Relaxed point defects in N5Mg2Li11 (P63/mmc)

Each is one defect in a periodic cell, named by the atoms that it adds and removes. Nearby atoms may have rearranged, and its site needn't be the most stable one. Unless it was free, the lattice is the bulk crystal's, which may come from another functional.

Mg in place of one N atom (Li198Mg37N89, charge -1, atomic moments summing to 0.9 μB), relaxed in r2SCAN:
324
Lattice="10.5628 0 0 5.2814 9.1476 0 0 0 30.3915" pbc="T T T"
Li 1.762 1.006 0.538
Li 5.265 1.024 0.532
Li 8.809 1.015 0.516
Li 3.541 4.081 0.497
Li 10.562 4.052 0.522
Li 8.78 7.107 0.526
Li 12.339 7.1 0.54
Li 7.023 4.076 0.568
Li 5.281 7.089 0.565
N 3.523 2.006 1.422
N 10.563 2.028 1.406
N 12.311 5.091 1.417
N 7.025 2.019 1.461
N 5.279 5.076 1.464
N 8.801 5.086 1.457
N 7.045 8.121 1.458
N 10.556 8.118 1.457
N 14.064 8.117 1.458
Mg 5.24 3.041 2.039
Mg 8.797 3.038 2.008
Mg 1.791 3.069 1.972
Mg 10.553 6.089 1.998
Mg 8.805 9.125 2.021
Mg 12.311 9.141 2.011
Mg 15.824 9.139 2.018
Mg 3.502 6.059 2.052
Mg 7.056 6.101 2.073
Li 3.375 1.933 3.424
Li 10.713 2.114 3.36
Li 12.184 5.025 3.432
Li 10.659 8.125 3.434
Li 6.969 2.211 3.457
Li 8.866 4.925 3.474
Li 5.358 5.092 3.466
Li 14.127 7.99 3.458
Li 6.952 8.267 3.463
Li 8.696 0.967 3.845
Li 8.793 7.101 4.022
Li 3.529 4.067 4.133
N 1.837 3.089 4.208
Li 5.304 1.022 4.333
N 8.74 2.998 4.253
N 15.765 9.124 4.251
N 5.286 3.08 4.376
N 3.533 6.062 4.374
N 7.076 6.116 4.412
N 10.551 6.114 4.412
Li 5.292 7.109 4.445
Li 12.348 7.09 4.408
N 8.807 9.122 4.373
N 12.304 9.116 4.402
Li 7.056 4.096 4.498
Li 1.677 1.049 4.641
Li 10.556 3.952 4.674
Li 10.027 1.754 5.23
Li 10.335 8.077 5.445
Li 7.282 1.803 5.549
Li 3.747 2.209 5.47
Li 5.068 5.035 5.549
Li 12.479 5.024 5.512
Li 7.318 7.895 5.529
Li 14.105 8.512 5.524
Li 8.869 5.448 5.56
Li 1.842 2.923 6.229
Li 3.534 0.181 6.413
Li 5.505 8.942 6.399
Li 5.517 3.059 6.513
Li 8.631 3.348 6.46
Li 10.829 6.232 6.474
Li 13.982 6.347 6.454
Li 12.131 8.869 6.462
Li 6.933 5.93 6.558
Li 3.545 4.097 7.386
Li 8.787 7.147 7.449
Li 5.283 1.041 7.543
N 3.596 2.058 7.48
Li 8.507 0.863 7.567
Mg 10.549 2.054 7.61
Li 10.557 4.417 7.582
N 5.279 5.063 7.593
N 8.714 5.196 7.622
N 12.399 5.202 7.583
Li 5.278 7.064 7.583
N 7.061 8.058 7.563
N 10.568 8.122 7.603
N 14.052 8.057 7.598
Li 2.032 0.86 7.653
N 6.943 2.076 7.701
Li 7.016 4.101 7.807
Li 12.338 7.141 7.779
Li 3.634 5.933 8.636
Li 5.041 3.013 8.674
Li 12.468 3.371 8.727
Li 10.3 6.197 8.726
Li 7.113 6.348 8.73
Li 9.047 8.937 8.733
Li 6.935 0.201 8.776
Li 15.616 8.934 8.804
Li 8.724 2.968 8.965
Li 5.487 5.005 9.635
Li 12.263 5.453 9.65
Li 3.232 1.822 9.654
Li 6.83 2.233 9.721
Li 8.619 5.053 9.695
Li 13.777 7.924 9.654
Li 7.04 8.511 9.66
Li 10.782 8.036 9.763
Li 11.103 1.746 9.969
Li 8.879 1.061 10.534
Li 10.556 3.954 10.508
Li 3.496 4.098 10.709
Li 5.253 7.112 10.729
Li 5.247 1.034 10.836
N 5.272 3.086 10.815
N 7.022 6.07 10.818
N 10.567 6.119 10.788
N 14.035 6.124 10.775
Li 8.767 7.103 10.798
N 8.814 9.13 10.796
N 12.307 9.123 10.813
N 1.818 3 10.944
N 5.353 9.123 10.944
N 8.712 3.101 10.991
Li 7.02 4.075 11.068
Li 12.322 7.105 11.185
Li 1.846 0.963 11.365
Li 3.591 2.197 11.737
Li 12.246 4.928 11.725
Li 5.202 5.112 11.722
Li 6.977 7.991 11.733
Li 14.169 8.271 11.726
Li 7.183 1.932 11.767
Li 10.401 2.129 11.833
Li 8.947 5.023 11.763
Li 10.467 8.156 11.763
Mg 5.315 3.045 13.149
Mg 7.055 6.066 13.141
Mg 14.06 6.109 13.118
Mg 1.759 3.045 13.184
Mg 8.761 3.075 13.223
Mg 10.565 6.098 13.192
Mg 5.286 9.143 13.175
Mg 8.807 9.145 13.184
Mg 12.316 9.133 13.177
N 3.53 2.025 13.736
N 5.276 5.082 13.726
N 12.32 5.093 13.738
N 7.054 8.126 13.735
N 10.565 8.125 13.738
N 14.072 8.126 13.738
N 7.033 2.012 13.773
N 10.557 2.033 13.788
N 8.809 5.099 13.778
Li 3.544 4.079 14.625
Li 5.286 7.095 14.624
Li 1.754 1.021 14.68
Li 5.294 1.033 14.659
Li 8.806 1.014 14.658
Li 7.019 4.087 14.697
Li 10.567 4.062 14.668
Li 8.788 7.104 14.657
Li 12.345 7.11 14.669
Li 3.527 2.041 15.769
Li 7.049 2.025 15.792
Li 10.554 2.032 15.796
Li 5.262 5.095 15.78
Li 8.812 5.086 15.794
Li 12.336 5.076 15.774
Li 7.036 8.123 15.773
Li 10.56 8.13 15.769
Li 14.099 8.125 15.773
N 1.763 1.019 16.728
N 5.287 1.018 16.725
N 8.809 1.02 16.731
N 3.529 4.072 16.713
N 7.043 4.069 16.731
N 10.568 4.066 16.732
N 5.286 7.113 16.714
N 8.809 7.119 16.726
N 12.327 7.116 16.725
Mg 3.526 0.007 17.265
Mg 7.051 -0.001 17.267
Mg 1.772 3.054 17.269
Mg 5.286 3.052 17.269
Mg 8.805 3.056 17.281
Mg 7.05 6.101 17.273
Mg 10.571 6.1 17.271
Mg 14.086 6.106 17.275
Mg 5.287 9.146 17.273
Li 1.765 1.015 18.692
Li 5.294 1.016 18.689
Li 8.803 1.019 18.694
Li 3.525 4.075 18.687
Li 7.037 4.065 18.695
Li 10.581 4.069 18.694
Li 5.291 7.115 18.688
Li 8.809 7.126 18.69
Li 12.324 7.115 18.694
Li 3.53 2.036 19.599
Li 7.049 2.037 19.622
Li 10.571 2.037 19.613
Li 5.288 5.087 19.618
Li 8.81 5.087 19.595
Li 12.333 5.087 19.626
Li 7.051 8.135 19.621
Li 10.57 8.137 19.618
Li 14.092 8.134 19.605
N 0.005 0 19.654
N 3.526 0.002 19.657
N 7.047 0 19.657
N 1.768 3.05 19.653
N 5.285 3.052 19.655
N 8.807 3.052 19.658
N 3.527 6.101 19.65
N 7.046 6.101 19.656
N 10.568 6.101 19.656
Li 1.776 1.026 20.77
Li 5.271 1.02 20.77
Li 8.812 1.007 20.771
Li 3.532 4.048 20.767
Li 7.06 4.077 20.772
Li 10.55 4.069 20.77
Li 5.278 7.12 20.768
Li 8.811 7.102 20.769
Li 12.334 7.128 20.772
Li 0.019 0.003 21.707
Li 7.037 0.014 21.707
Li 8.802 3.037 21.71
Li 5.301 3.052 21.707
Li 12.318 3.061 21.704
Li 3.523 6.085 21.703
Li 7.039 6.11 21.71
Li 10.579 6.101 21.707
Li 8.802 9.134 21.708
N 1.765 1.017 22.793
N 5.286 1.018 22.793
N 8.807 1.017 22.794
Li 3.522 2.03 22.778
Li 7.043 2.03 22.807
Li 10.564 2.03 22.795
N 3.526 4.066 22.791
N 7.047 4.066 22.795
N 10.568 4.066 22.793
Li 5.282 5.08 22.795
Li 8.803 5.08 22.782
Li 12.324 5.08 22.802
N 5.286 7.115 22.793
N 8.807 7.115 22.793
N 12.328 7.115 22.794
Li 7.043 8.129 22.806
Li 10.564 8.129 22.796
Li 14.085 8.129 22.779
Li 3.529 0.014 23.879
Li 1.772 3.037 23.875
Li 5.269 3.047 23.88
Li 8.812 3.061 23.881
Li 3.528 6.11 23.876
Li 7.052 6.085 23.883
Li 10.554 6.095 23.879
Li 12.335 9.134 23.879
Li 15.833 9.146 23.879
Li 1.756 1.009 24.815
Li 5.3 1.014 24.816
Li 8.799 1.027 24.817
Li 7.038 4.049 24.819
Li 3.514 4.078 24.814
Li 10.584 4.063 24.816
Li 5.293 7.114 24.817
Li 8.804 7.127 24.814
Li 12.321 7.102 24.816
N 1.762 3.048 25.928
N 5.285 3.048 25.932
N 8.802 3.047 25.933
N 3.524 6.096 25.93
N 7.043 6.097 25.936
N 10.564 6.098 25.93
N 5.284 9.144 25.932
N 8.804 9.144 25.931
N 12.324 9.146 25.93
Li 3.527 2.033 25.962
Li 7.046 2.033 25.985
Li 10.567 2.033 25.978
Li 5.288 5.082 25.97
Li 8.806 5.084 25.959
Li 12.328 5.084 25.989
Li 7.047 8.131 25.978
Li 10.568 8.132 25.971
Li 14.088 8.132 25.963
Li 1.769 1.013 26.892
Li 5.276 1.012 26.896
Li 8.802 1.009 26.894
Li 3.532 4.06 26.891
Li 7.047 4.069 26.899
Li 10.551 4.066 26.892
Li 5.279 7.111 26.896
Li 8.806 7.11 26.892
Li 12.326 7.122 26.895
Mg 5.284 3.048 28.315
Mg 8.801 3.048 28.318
Mg 1.763 3.051 28.305
Mg 3.523 6.096 28.312
Mg 7.047 6.097 28.312
Mg 10.561 6.096 28.312
Mg 5.281 9.142 28.311
Mg 8.803 9.142 28.32
Mg 12.326 9.146 28.322
N 1.759 1.013 28.855
N 5.283 1.014 28.861
N 8.804 1.014 28.858
N 3.524 4.065 28.854
N 7.04 4.064 28.873
N 10.563 4.062 28.854
N 5.284 7.109 28.869
N 8.802 7.111 28.861
N 12.322 7.111 28.86
Li 3.511 2.022 29.793
Li 7.032 2.036 29.819
Li 10.571 2.022 29.789
Li 5.297 5.087 29.805
Li 8.789 5.074 29.811
Li 12.311 5.083 29.791
Li 7.024 8.122 29.813
Li 10.564 8.12 29.816
Li 14.088 8.117 29.811

Mg in place of one N atom (Li198Mg37N89, charge +2, atomic moments summing to 0.4 μB), relaxed in r2SCAN:
324
Lattice="10.5628 0 0 5.2814 9.1476 0 0 0 30.3915" pbc="T T T"
Li 5.301 0.782 0.379
Li 1.834 1.061 0.436
Li 8.722 1.059 0.44
Li 3.326 4.194 0.38
Li 7.238 4.185 0.38
Li 5.283 7.024 0.44
Li 10.554 4.017 0.482
Li 8.754 7.132 0.484
Li 12.366 7.144 0.486
Mg 5.277 3.045 1.258
N 3.514 2.03 1.384
N 7.038 2.027 1.38
N 10.557 2.068 1.422
N 5.275 5.08 1.38
N 8.794 5.077 1.426
N 12.323 5.08 1.428
N 7.072 8.109 1.422
N 10.562 8.131 1.429
N 14.049 8.111 1.428
Mg 15.841 9.144 1.753
Mg 10.558 6.094 1.914
Mg 3.539 0.02 1.967
Mg 7.021 0.02 1.989
Mg 8.765 3.048 1.978
Mg 1.783 3.053 1.967
Mg 3.528 6.07 1.983
Mg 7.023 6.066 1.984
Li 3.928 2.279 3.285
Li 6.641 2.268 3.291
Li 5.268 4.618 3.292
Li 10.553 2.316 3.393
Li 8.827 5.093 3.43
Li 12.292 5.091 3.435
Li 7.284 7.985 3.393
Li 13.835 7.986 3.404
Li 10.557 8.091 3.434
Li 2.148 1.24 4.181
Li 8.407 1.24 4.24
Li 5.278 6.665 4.231
N 8.834 3.113 4.421
N 12.274 3.112 4.442
Li 10.549 4.151 4.446
N 7.113 6.099 4.425
N 14 6.1 4.433
Li 8.871 7.058 4.444
N 8.832 9.072 4.445
N 12.282 9.07 4.432
Li 5.275 0.938 4.52
Li 3.448 4.099 4.539
Li 7.115 4.112 4.503
N 10.555 6.093 4.486
Li 12.235 7.06 4.453
Mg 10.563 0.003 4.596
N 5.277 3.048 4.607
Li 3.632 2.086 5.604
Li 6.897 2.133 5.615
Li 5.299 4.919 5.613
Li 8.86 5.117 5.592
Li 12.238 5.111 5.597
Li 10.546 8.048 5.595
Li 10.587 2.292 5.742
Li 7.278 8.015 5.734
Li 13.859 7.997 5.752
Li 3.61 0.075 6.602
Li 6.933 0.082 6.573
Li 1.883 3.088 6.6
Li 8.699 3.084 6.577
Li 3.539 5.959 6.579
Li 7.022 5.997 6.585
Li 10.551 6.094 6.625
Li 5.254 3.041 6.732
Li 5.291 9.146 7.044
Li 1.78 1.027 7.649
Li 8.78 1.026 7.612
N 3.529 2.037 7.629
N 7.026 2.037 7.627
N 5.277 5.064 7.63
N 8.795 5.076 7.606
N 12.328 5.074 7.616
Li 5.279 7.089 7.625
N 10.559 8.138 7.615
N 10.556 2.048 7.724
Li 10.561 4.07 7.675
Li 8.807 7.11 7.677
Li 12.319 7.113 7.67
N 7.056 8.114 7.717
N 14.068 8.121 7.737
Li 5.281 1.023 7.775
Li 3.526 4.063 7.785
Li 7.038 4.064 7.753
Li 12.372 9.112 8.75
Li 8.848 3.014 8.754
Li 12.258 3.032 8.771
Li 10.561 6.095 8.787
Li 7.041 6.153 8.762
Li 14.075 6.16 8.756
Li 8.76 9.099 8.773
Li 5.295 3.052 8.856
Li 15.787 9.134 9.008
Li 3.468 2.003 9.695
Li 7.099 1.992 9.699
Li 5.274 5.146 9.699
Li 8.786 5.064 9.685
Li 12.336 5.085 9.695
Li 10.579 8.139 9.693
Li 10.554 2.075 9.761
Li 7.061 8.113 9.754
Li 14.003 8.087 9.774
N 5.276 3.046 10.828
N 8.797 3.044 10.785
N 12.316 3.046 10.793
Li 7.031 4.058 10.847
N 7.033 6.097 10.787
N 10.555 6.095 10.79
N 14.075 6.097 10.789
N 8.795 9.145 10.792
N 12.318 9.141 10.786
Li 1.754 1.013 10.906
Li 5.273 1.015 10.85
Li 8.791 1.011 10.917
Li 3.516 4.058 10.854
Li 10.552 4.072 10.878
Li 5.271 7.107 10.912
Li 8.8 7.103 10.866
Li 12.298 7.1 10.908
N 15.839 9.145 10.919
Li 3.536 2.041 11.784
Li 7.009 2.048 11.783
Li 10.561 2.019 11.812
Li 5.279 5.05 11.784
Li 8.783 5.077 11.774
Li 12.327 5.06 11.778
Li 7.03 8.134 11.81
Li 10.54 8.145 11.777
Li 14.095 8.136 11.814
Mg 3.514 0 13.22
Mg 5.274 3.046 13.22
Mg 8.793 3.047 13.214
Mg 12.319 3.045 13.219
Mg 7.034 6.094 13.216
Mg 10.555 6.095 13.2
Mg 14.077 6.092 13.215
Mg 12.314 9.145 13.213
Mg 15.84 9.145 13.217
N 3.515 2.03 13.749
N 7.036 2.03 13.745
N 5.275 5.08 13.747
N 8.795 5.079 13.738
N 12.317 5.079 13.739
N 10.556 8.128 13.739
N 10.556 2.036 13.759
N 7.041 8.125 13.759
N 14.073 8.126 13.757
Li 1.757 1.017 14.696
Li 5.28 1.015 14.69
Li 8.799 1.017 14.691
Li 3.518 4.068 14.691
Li 7.041 4.067 14.689
Li 10.559 4.065 14.684
Li 5.278 7.115 14.692
Li 8.798 7.116 14.684
Li 12.322 7.117 14.684
Li 3.517 2.032 15.804
Li 7.038 2.032 15.803
Li 10.556 2.035 15.806
Li 5.278 5.081 15.804
Li 8.801 5.083 15.799
Li 12.314 5.083 15.799
Li 7.04 8.127 15.807
Li 10.558 8.126 15.799
Li 14.076 8.129 15.805
N 1.76 1.02 16.72
N 5.28 1.02 16.716
N 8.8 1.019 16.719
N 3.52 4.068 16.716
N 7.041 4.068 16.715
N 10.561 4.07 16.716
N 5.28 7.117 16.719
N 8.803 7.117 16.716
N 12.321 7.117 16.716
Mg 3.522 0.003 17.28
Mg 7.041 0.004 17.28
Mg 10.563 0.004 17.28
Mg 5.282 3.053 17.281
Mg 8.802 3.054 17.28
Mg 12.323 3.054 17.28
Mg 7.043 6.101 17.281
Mg 10.563 6.102 17.282
Mg 14.083 6.101 17.28
Li 1.762 1.021 18.684
Li 5.281 1.02 18.683
Li 8.8 1.02 18.683
Li 3.522 4.068 18.683
Li 7.041 4.068 18.683
Li 10.563 4.069 18.682
Li 5.281 7.116 18.683
Li 8.802 7.118 18.682
Li 12.323 7.118 18.682
N 3.521 0.003 19.639
N 7.042 0.003 19.639
N 10.563 0.003 19.642
Li 3.524 2.039 19.597
Li 7.045 2.039 19.596
Li 10.566 2.038 19.593
N 5.282 3.053 19.637
N 8.802 3.053 19.639
N 12.323 3.053 19.639
Li 5.284 5.088 19.597
Li 8.806 5.088 19.594
Li 12.326 5.088 19.594
N 7.042 6.102 19.639
N 10.563 6.102 19.636
N 14.083 6.102 19.639
Li 7.044 8.137 19.593
Li 10.566 8.137 19.594
Li 14.087 8.137 19.593
Li 10.564 4.067 20.749
Li 8.802 7.12 20.749
Li 12.327 7.12 20.749
Li 1.759 1.019 20.752
Li 5.284 1.017 20.751
Li 8.806 1.019 20.752
Li 3.52 4.071 20.751
Li 7.046 4.071 20.751
Li 5.282 7.122 20.752
Li 3.52 0.003 21.676
Li 7.045 0.002 21.676
Li 10.563 0.003 21.68
Li 5.282 3.053 21.673
Li 8.805 3.052 21.676
Li 12.323 3.052 21.676
Li 7.043 6.104 21.676
Li 10.564 6.102 21.669
Li 14.085 6.104 21.676
N 1.763 1.02 22.781
N 5.284 1.021 22.779
N 8.804 1.02 22.781
Li 3.52 2.034 22.754
Li 7.041 2.034 22.754
Li 10.562 2.034 22.758
N 3.523 4.069 22.779
N 7.044 4.069 22.778
N 10.565 4.07 22.775
Li 5.28 5.083 22.754
Li 8.8 5.082 22.752
Li 12.323 5.082 22.752
N 5.284 7.118 22.781
N 8.805 7.119 22.775
N 12.325 7.119 22.775
Li 7.041 8.132 22.758
Li 10.562 8.133 22.752
Li 14.083 8.132 22.759
Li 0.003 0.004 23.844
Li 3.524 0.004 23.84
Li 7.042 0.005 23.84
Li 1.764 3.054 23.84
Li 5.284 3.053 23.835
Li 8.803 3.053 23.84
Li 3.523 6.1 23.841
Li 7.044 6.101 23.84
Li 10.564 6.102 23.828
Li 1.768 1.024 24.774
Li 5.283 1.027 24.77
Li 8.8 1.024 24.774
Li 3.529 4.066 24.77
Li 7.039 4.067 24.769
Li 10.565 4.076 24.764
Li 5.284 7.114 24.774
Li 8.81 7.116 24.764
Li 12.32 7.116 24.764
N 0.001 0.003 25.925
N 3.522 0.001 25.926
N 7.044 0.001 25.926
Li 3.527 2.039 25.925
Li 7.045 2.039 25.924
Li 10.568 2.027 25.909
N 5.283 3.053 25.92
N 8.807 3.053 25.926
N 12.323 3.054 25.926
Li 5.286 5.087 25.924
Li 8.812 5.091 25.912
Li 12.323 5.091 25.91
N 7.045 6.104 25.926
N 10.565 6.102 25.907
N 14.084 6.104 25.926
Li 7.037 8.143 25.908
Li 10.568 8.132 25.91
Li 14.097 8.142 25.907
Li 5.283 0.998 26.837
Li 8.796 1.022 26.849
Li 10.567 4.029 26.829
Li 3.503 4.079 26.837
Li 7.062 4.08 26.836
Li 5.281 7.11 26.849
Li 8.771 7.139 26.83
Li 12.358 7.138 26.83
Li 1.77 1.024 26.85
Mg 10.565 6.102 28.133
Mg 0.002 0.003 28.22
Mg 5.284 3.053 28.18
Mg 8.81 3.059 28.236
Mg 12.321 3.06 28.241
Mg 7.052 6.103 28.236
Mg 14.077 6.102 28.239
Mg 8.809 9.143 28.24
Mg 12.321 9.143 28.24
N 1.763 1.019 28.835
N 5.283 1.032 28.824
N 8.802 1.019 28.835
N 3.533 4.062 28.824
N 7.035 4.063 28.822
N 10.563 4.086 28.824
N 5.283 7.116 28.835
N 8.818 7.108 28.824
N 12.309 7.109 28.826
Li 3.533 2.039 29.677
Li 7.03 2.042 29.672
Li 10.557 2.01 29.724
Li 5.28 5.068 29.671
Li 8.918 5.149 29.69
Li 12.195 5.155 29.697
Li 10.558 7.982 29.697
Li 7.021 8.139 29.724
Li 14.1 8.139 29.726
